Relaxed surfaces of Fe2TiAl (Fm-3m)

Miller indices refer to the conventional cell with roughly a = 5.8 Å. A slab's termination, or an adsorbate's site, needn't be the most stable one. Unless it was free, the lattice is the bulk crystal's, which may come from another functional.

A (110) slab (8 Al, 16 Fe and 8 Ti atoms, net moment 11.3 μB), relaxed in RPBE:
32
Lattice="4.1535 0 0 0 5.8729 0 0 0 29.237" pbc="T T F"
Al 2.077 0 7.227
Fe 0 1.408 7.418
Ti 2.077 2.936 7.351
Fe 0 4.465 7.418
Fe 2.077 1.48 9.364
Fe 2.077 4.393 9.364
Ti 0 0 9.486
Al 0 2.936 9.471
Al 2.077 0 11.506
Fe 0 1.467 11.505
Ti 2.077 2.936 11.515
Fe 0 4.405 11.505
Ti 0 0 13.578
Fe 2.077 1.469 13.579
Al 0 2.936 13.584
Fe 2.077 4.404 13.579
Al 2.077 0 15.654
Fe 0 1.468 15.658
Ti 2.077 2.936 15.659
Fe 0 4.405 15.658
Ti 0 0 17.723
Fe 2.077 1.469 17.732
Al 0 2.936 17.731
Fe 2.077 4.404 17.732
Al 2.077 0 19.766
Ti 2.077 2.936 19.751
Fe 0 1.457 19.873
Fe 0 4.416 19.873
Fe 2.077 1.529 21.819
Fe 2.077 4.344 21.819
Ti 0 0 21.886
Al 0 2.936 22.01

A (110) slab with H added as an adsorbate (16 Al, 32 Fe, 1 H and 16 Ti atoms, net moment 23.2 μB), relaxed in RPBE with the first 32 atoms held:
65
Lattice="4.1535 5.8729 0 -4.1535 5.8729 0 0 0 29.237" pbc="T T F"
Al -2.077 5.873 5.977
Al 2.077 5.873 5.977
Ti -2.077 2.936 6.101
Ti 2.077 2.936 6.101
Fe 0 1.408 6.168
Fe 0 4.465 6.168
Fe 0 7.28 6.168
Fe 0 10.338 6.168
Fe -2.077 4.393 8.114
Fe 2.077 4.393 8.114
Fe -2.077 7.352 8.114
Fe 2.077 7.352 8.114
Ti 0 0 8.236
Al 0 2.936 8.221
Ti 0 5.873 8.236
Al 0 8.809 8.221
Fe 0 1.467 10.255
Ti -2.077 2.936 10.265
Ti 2.077 2.936 10.265
Fe 0 4.405 10.255
Al -2.077 5.873 10.256
Al 2.077 5.873 10.256
Fe 0 7.34 10.255
Fe 0 10.278 10.255
Ti 0 0 12.328
Al 0 2.936 12.334
Fe -2.077 4.404 12.329
Fe 2.077 4.404 12.329
Ti 0 5.873 12.328
Fe -2.077 7.341 12.329
Fe 2.077 7.341 12.329
Al 0 8.809 12.334
Fe 0 1.469 14.408
Ti -2.077 2.936 14.409
Ti 2.077 2.937 14.409
Fe 0 4.404 14.408
Al -2.077 5.873 14.403
Al 2.077 5.873 14.403
Fe 0 7.342 14.408
Fe 0 10.277 14.408
Ti -0.001 0 16.472
Al 0 2.936 16.486
Fe -2.077 4.405 16.483
Fe 2.077 4.403 16.48
Ti 0.001 5.873 16.472
Fe -2.077 7.341 16.483
Fe 2.077 7.343 16.48
Al 0 8.809 16.486
Ti -2.077 2.935 18.513
Ti 2.077 2.938 18.513
Al -2.077 5.873 18.522
Al 2.077 5.873 18.514
Fe -0.001 1.452 18.616
Fe 0.001 4.421 18.616
Fe 0.001 7.324 18.616
Fe -0.001 10.294 18.616
Fe -2.077 4.334 20.576
Fe 2.077 4.371 20.628
Ti -4.126 5.873 20.632
Ti -0.028 5.873 20.632
Fe -2.077 7.412 20.576
Fe 2.077 7.374 20.628
Al 0 2.936 20.72
Al 0 8.809 20.72
H 2.077 5.873 21.584

A (110) slab (16 Al, 32 Fe and 16 Ti atoms, net moment 22.6 μB), relaxed in RPBE with the first 32 atoms held:
64
Lattice="4.1535 5.8729 0 -4.1535 5.8729 0 0 0 29.237" pbc="T T F"
Al -2.077 5.873 5.977
Al 2.077 5.873 5.977
Ti -2.077 2.936 6.101
Ti 2.077 2.936 6.101
Fe 0 1.408 6.168
Fe 0 4.465 6.168
Fe 0 7.28 6.168
Fe 0 10.338 6.168
Fe -2.077 4.393 8.114
Fe 2.077 4.393 8.114
Fe -2.077 7.352 8.114
Fe 2.077 7.352 8.114
Ti 0 0 8.236
Al 0 2.936 8.221
Ti 0 5.873 8.236
Al 0 8.809 8.221
Fe 0 1.467 10.255
Ti -2.077 2.936 10.265
Ti 2.077 2.936 10.265
Fe 0 4.405 10.255
Al -2.077 5.873 10.256
Al 2.077 5.873 10.256
Fe 0 7.34 10.255
Fe 0 10.278 10.255
Ti 0 0 12.328
Al 0 2.936 12.334
Fe -2.077 4.404 12.329
Fe 2.077 4.404 12.329
Ti 0 5.873 12.328
Fe -2.077 7.341 12.329
Fe 2.077 7.341 12.329
Al 0 8.809 12.334
Fe 0 1.468 14.409
Ti -2.077 2.937 14.409
Ti 2.077 2.936 14.409
Fe 0 4.404 14.409
Al -2.077 5.873 14.404
Al 2.077 5.873 14.403
Fe 0 7.341 14.409
Fe 0 10.277 14.409
Ti 0 0 16.473
Al 0 2.936 16.483
Fe -2.077 4.403 16.482
Fe 2.077 4.404 16.482
Ti 0 5.873 16.473
Fe -2.077 7.343 16.482
Fe 2.077 7.341 16.482
Al 0 8.809 16.483
Ti 2.077 2.939 18.504
Al -2.077 5.873 18.511
Al 2.077 5.873 18.516
Ti 2.077 8.806 18.504
Fe 0.002 1.456 18.624
Fe -0.002 4.417 18.624
Fe -0.002 7.328 18.624
Fe 0.002 10.29 18.624
Fe -2.077 4.345 20.566
Fe 2.077 4.355 20.574
Ti -4.142 5.873 20.641
Ti -0.012 5.873 20.641
Fe -2.077 7.4 20.566
Fe 2.077 7.391 20.574
Al 0 2.936 20.76
Al 0 8.809 20.76
